Relaxed structures: R-3c TeO3(11-20) on R-3 MgPdF6(11-20)

1 cell of TeO3(11-20) on 1 of MgPdF6(11-20), with [1-10-1] along [1-10-1]; the film is strained by +3.7% and −0.5% in the plane and −1.4% along its normal. The learned potential PET-MAD placed the film on the substrate, for up to three pairs of terminations. DFT then relaxed up to 6 Å on each side of the interface, with the rest of the substrate held and the rest of the film rigid, and the same atoms of each slab alone.

The interface (48 F, 8 Mg, 48 O, 8 Pd and 16 Te atoms), relaxed in r2SCAN+rVV10:
128
Lattice="5.3086 0 0 0.8612 7.1449 0 0 0 53.76" pbc="T T F"
F 3.675 0.382 6.92
F 1.109 0.431 7.545
F 3.371 5.283 7.858
Pd 3.541 7.136 8.435
Mg 2.971 3.752 8.899
F 2.865 1.853 8.976
F 1.205 4.134 9.436
F 5.167 6.644 9.411
F 2.526 6.647 10.052
F 5.427 1.866 10.308
F 4.04 4.169 10.389
Mg 0.871 7.139 11.001
Pd 5.712 3.584 11.107
F 2.094 3.032 11.808
F 0.697 5.326 11.832
F 3.633 0.547 11.932
F 1.02 0.535 12.637
F 4.824 3.013 12.685
F 3.306 5.388 12.743
Pd 2.654 0 13.491
Mg 3.085 3.572 13.491
F 2.876 1.754 14.226
F 5.162 6.611 14.311
F 1.403 4.12 14.364
F 2.543 6.597 15.047
F 4.093 4.106 15.1
F 5.517 1.818 15.184
Mg 0 0 15.92
Pd 0.431 3.572 15.92
F 2.077 3.039 16.741
F 0.653 5.327 16.656
F 3.627 0.548 16.794
F 1.008 0.534 17.529
F 4.766 3.025 17.476
F 3.294 5.391 17.614
Pd 2.654 0 18.35
Mg 3.085 3.572 18.35
F 2.876 1.754 19.085
F 1.403 4.12 19.223
F 5.162 6.611 19.17
F 2.543 6.597 19.906
F 5.517 1.818 20.043
F 4.093 4.106 19.959
Mg 0 0 20.779
Pd 0.431 3.572 20.779
F 0.656 5.316 21.521
F 2.072 3.038 21.595
F 3.636 0.545 21.686
F 4.784 3.026 22.339
F 1.014 0.531 22.393
F 3.298 5.391 22.501
Pd 2.648 0 23.239
Mg 3.092 3.559 23.198
F 2.858 1.759 23.962
F 1.428 4.13 24.144
F 5.149 6.62 24.066
F 4.085 4.112 24.84
F 2.499 6.596 24.759
F 5.506 1.869 24.909
Mg 5.284 0.059 25.736
Pd 5.726 3.603 25.681
F 0.653 5.33 26.432
O 3.591 0.514 26.621
F 2.151 3.113 26.625
O 1.004 0.608 27.334
F 4.658 3.058 27.317
O 3.301 5.32 27.484
Te 2.592 0.129 28.082
Te 3.038 3.696 28.346
O 2.892 1.938 28.926
O 1.339 4.165 29.033
O 5.092 6.744 29.071
O 2.506 6.729 29.747
O 4.099 4.22 29.809
O 5.512 1.909 29.946
Te 5.296 0.08 30.57
Te 5.726 3.661 30.67
O 5.961 5.438 31.324
O 3.675 0.592 31.507
O 2.085 3.163 31.477
O 1.002 0.584 32.163
O 4.722 3.147 32.212
O 3.299 5.445 32.37
Te 2.641 0.098 33.046
Te 3.072 3.67 33.046
O 2.856 1.884 33.72
O 1.434 4.17 33.908
O 5.139 6.743 33.909
O 4.089 4.171 34.589
O 2.486 6.744 34.591
O 5.512 1.884 34.78
Te 5.295 0.098 35.453
Te 5.726 3.671 35.453
O 5.941 5.457 36.126
O 3.658 0.597 36.315
O 2.054 3.171 36.315
O 1.004 0.598 36.996
O 4.71 3.172 36.997
O 3.289 5.456 37.186
Te 2.641 0.098 37.859
Te 3.072 3.67 37.859
O 2.856 1.884 38.532
O 1.434 4.17 38.721
O 5.139 6.743 38.721
O 4.089 4.171 39.402
O 2.486 6.744 39.404
O 5.512 1.884 39.593
Te 5.295 0.098 40.265
Te 5.726 3.671 40.265
O 5.944 5.456 40.983
O 2.072 3.134 41.133
O 3.649 0.635 41.152
O 0.971 0.593 41.867
O 4.739 3.171 41.864
O 3.298 5.462 42.016
Te 2.635 0.105 42.7
Te 3.074 3.663 42.693
O 2.829 1.885 43.431
O 1.454 4.241 43.55
O 5.115 6.692 43.606
O 5.46 1.911 44.201
O 3.963 4.134 44.358
O 2.564 6.779 44.369
Te 5.704 3.612 45.032
Te 5.306 0.124 45.108
O 5.912 5.334 45.797
O 1.501 2.763 46.421
O 5.311 2.83 46.79

The strained slab of R-3c TeO3(11-20) alone (48 O and 16 Te atoms), relaxed in r2SCAN+rVV10:
64
Lattice="5.3086 0 0 0.8612 7.1449 0 0 0 33.6" pbc="T T F"
O 3.072 0.955 6.722
O 1.541 1.038 7.121
O 3.32 5.589 7.715
Te 2.667 0.17 8.441
Te 3.069 3.634 8.358
O 1.379 4.119 9.125
O 5.267 6.806 9.132
O 2.927 1.858 9.293
O 4.131 4.202 9.849
O 2.469 6.699 9.927
O 0.247 1.891 10.079
Te 5.307 0.108 10.773
Te 5.735 3.676 10.76
O 5.933 5.458 11.437
O 3.656 0.591 11.627
O 2.08 3.197 11.618
O 1.001 0.617 12.337
O 4.715 3.164 12.309
O 3.291 5.463 12.507
Te 2.648 0.104 13.191
Te 3.079 3.676 13.191
O 2.863 1.89 13.864
O 1.442 4.175 14.053
O 5.147 6.749 14.053
O 4.097 4.176 14.734
O 2.493 6.75 14.735
O 5.52 1.89 14.924
Te 5.303 0.104 15.597
Te 5.733 3.676 15.597
O 5.948 5.463 16.27
O 3.665 0.603 16.459
O 2.062 3.176 16.459
O 1.012 0.604 17.14
O 4.717 3.178 17.142
O 3.296 5.462 17.331
Te 2.648 0.104 18.003
Te 3.079 3.676 18.003
O 2.863 1.89 18.677
O 1.442 4.175 18.866
O 5.147 6.749 18.866
O 4.097 4.176 19.546
O 2.493 6.75 19.548
O 5.52 1.89 19.737
Te 5.303 0.104 20.41
Te 5.733 3.676 20.41
O 5.952 5.462 21.128
O 3.656 0.64 21.296
O 2.08 3.14 21.278
O 0.979 0.599 22.011
O 4.747 3.177 22.008
O 3.305 5.468 22.16
Te 2.643 0.111 22.845
Te 3.081 3.669 22.837
O 2.836 1.89 23.575
O 1.461 4.247 23.694
O 5.123 6.698 23.75
O 5.467 1.917 24.346
O 3.971 4.14 24.503
O 2.571 6.784 24.513
Te 5.711 3.617 25.176
Te 5.313 0.13 25.253
O 5.92 5.34 25.941
O 1.509 2.769 26.566
O 5.318 2.836 26.934

The interface (48 F, 8 Mg, 48 O, 8 Pd and 16 Te atoms), relaxed in r2SCAN+rVV10:
128
Lattice="5.3086 0 0 0.8612 7.1449 0 0 0 53.76" pbc="T T F"
F 3.675 0.382 6.566
F 1.109 0.431 7.191
F 3.371 5.283 7.504
Pd 3.541 7.136 8.081
Mg 2.971 3.752 8.544
F 2.865 1.853 8.622
F 1.205 4.134 9.082
F 5.167 6.644 9.056
F 2.526 6.647 9.698
F 5.427 1.866 9.954
F 4.04 4.169 10.034
Mg 0.871 7.139 10.647
Pd 5.712 3.584 10.752
F 2.094 3.032 11.454
F 0.697 5.326 11.477
F 3.633 0.547 11.578
F 1.02 0.535 12.283
F 4.824 3.013 12.33
F 3.306 5.388 12.389
Pd 2.654 0 13.136
Mg 3.085 3.572 13.136
F 2.876 1.754 13.872
F 1.403 4.12 14.01
F 5.162 6.611 13.957
F 4.093 4.106 14.745
F 2.543 6.597 14.692
F 5.517 1.818 14.83
Mg 0 0 15.566
Pd 0.431 3.572 15.566
F 0.653 5.327 16.301
F 3.627 0.548 16.439
F 2.077 3.039 16.386
F 4.766 3.025 17.122
F 1.008 0.534 17.175
F 3.294 5.391 17.259
Pd 2.654 0 17.995
Mg 3.085 3.572 17.995
F 2.876 1.754 18.731
F 5.162 6.611 18.816
F 1.403 4.12 18.869
F 4.093 4.106 19.604
F 2.543 6.597 19.551
F 5.517 1.818 19.689
Mg 0 0 20.425
Pd 0.431 3.572 20.425
F 0.654 5.324 21.16
F 3.615 0.559 21.286
F 2.071 3.046 21.252
F 4.735 3.015 21.955
F 1.031 0.509 22.063
F 3.33 5.412 22.139
Pd 2.698 0.02 22.864
Mg 3.064 3.605 22.897
F 2.894 1.764 23.603
F 1.233 4.1 23.596
F 5.212 6.701 23.703
F 4.041 4.116 24.498
F 2.688 6.624 24.486
F 5.517 1.805 24.658
Mg 0.158 0.006 25.288
Pd 0.453 3.607 25.26
F 2.159 3.183 25.824
F 5.893 5.392 25.859
F 5.158 3.152 27.112
O 0.45 0.363 27.227
O 2.512 2.469 28.117
O 1.323 5.063 28.257
Te 1.118 3.224 28.912
Te 1.494 6.861 28.902
O 3.22 6.474 29.585
O 0.53 1.468 29.653
O 4.714 3.779 29.671
O 5.689 6.314 30.345
O 2.045 3.857 30.504
O 3.38 1.522 30.614
Te 3.699 3.307 31.261
Te 4.12 6.892 31.282
O 3.922 5.108 31.935
O 1.586 0.202 32.101
O 5.335 2.8 32.139
O 4.285 0.248 32.819
O 2.703 2.806 32.853
O 1.251 5.092 33.013
Te 1.046 3.299 33.695
Te 1.476 6.872 33.695
O 0.831 1.513 34.369
O 4.717 3.799 34.558
O 3.114 6.372 34.557
O 2.062 3.798 35.24
O 5.767 6.371 35.238
O 3.483 1.513 35.429
Te 3.7 3.299 36.102
Te 4.131 6.871 36.102
O 3.916 5.085 36.775
O 1.632 0.226 36.964
O 5.338 2.8 36.964
O 4.286 0.225 37.646
O 2.683 2.799 37.645
O 1.259 5.085 37.835
Te 1.046 3.299 38.508
Te 1.476 6.872 38.508
O 0.831 1.513 39.181
O 4.717 3.799 39.37
O 3.114 6.372 39.37
O 2.062 3.798 40.052
O 5.767 6.371 40.051
O 3.483 1.513 40.242
Te 3.7 3.299 40.914
Te 4.131 6.871 40.914
O 3.914 5.085 41.629
O 1.61 0.258 41.792
O 5.36 2.769 41.789
O 4.241 0.229 42.515
O 2.729 2.797 42.515
O 1.262 5.084 42.67
Te 1.072 3.284 43.352
Te 1.45 6.882 43.351
O 0.826 1.511 44.082
O 4.767 3.873 44.199
O 3.065 6.295 44.198
O 3.475 1.51 44.827
O 1.996 3.748 45.029
O 5.834 6.421 45.03
Te 3.757 3.251 45.702
Te 4.074 6.913 45.703
O 3.909 5.081 46.403
O 2.477 0.445 47.185
O 4.523 2.566 47.165

The strained slab of R-3c TeO3(11-20) alone (48 O and 16 Te atoms), relaxed in r2SCAN+rVV10:
64
Lattice="5.3086 0 0 0.8612 7.1449 0 0 0 33.6" pbc="T T F"
O 5.101 0.443 6.958
O 1.882 2.606 6.964
O 1.262 5.097 7.754
Te 1.105 3.268 8.412
Te 1.422 6.926 8.411
O 4.658 3.745 9.108
O 3.176 6.451 9.107
O 0.83 1.525 9.272
O 2.117 3.862 9.917
O 5.717 6.334 9.916
O 3.486 1.526 10.076
Te 3.725 3.303 10.764
Te 4.11 6.892 10.763
O 3.918 5.098 11.43
O 1.605 0.228 11.618
O 5.368 2.822 11.618
O 4.276 0.249 12.324
O 2.698 2.802 12.325
O 1.263 5.098 12.507
Te 1.048 3.312 13.19
Te 1.478 6.884 13.19
O 0.833 1.525 13.863
O 4.719 3.812 14.053
O 3.116 6.385 14.052
O 2.064 3.811 14.735
O 5.769 6.384 14.733
O 3.485 1.526 14.924
Te 3.702 3.312 15.596
Te 4.133 6.884 15.596
O 3.918 5.098 16.27
O 1.634 0.239 16.459
O 5.34 2.812 16.459
O 4.288 0.238 17.141
O 2.684 2.811 17.139
O 1.261 5.098 17.33
Te 1.048 3.312 18.003
Te 1.478 6.884 18.003
O 0.833 1.525 18.676
O 4.719 3.812 18.865
O 3.116 6.385 18.865
O 2.064 3.811 19.547
O 5.769 6.384 19.546
O 3.485 1.526 19.736
Te 3.702 3.312 20.409
Te 4.133 6.884 20.409
O 3.916 5.098 21.123
O 1.612 0.271 21.287
O 5.362 2.782 21.284
O 4.243 0.241 22.01
O 2.73 2.81 22.01
O 1.263 5.096 22.165
Te 1.073 3.297 22.847
Te 1.452 6.894 22.846
O 0.828 1.524 23.577
O 4.769 3.885 23.694
O 3.067 6.308 23.693
O 3.477 1.523 24.322
O 1.997 3.761 24.524
O 5.836 6.434 24.524
Te 3.759 3.264 25.196
Te 4.076 6.926 25.198
O 3.911 5.093 25.898
O 2.479 0.457 26.68
O 4.525 2.579 26.66
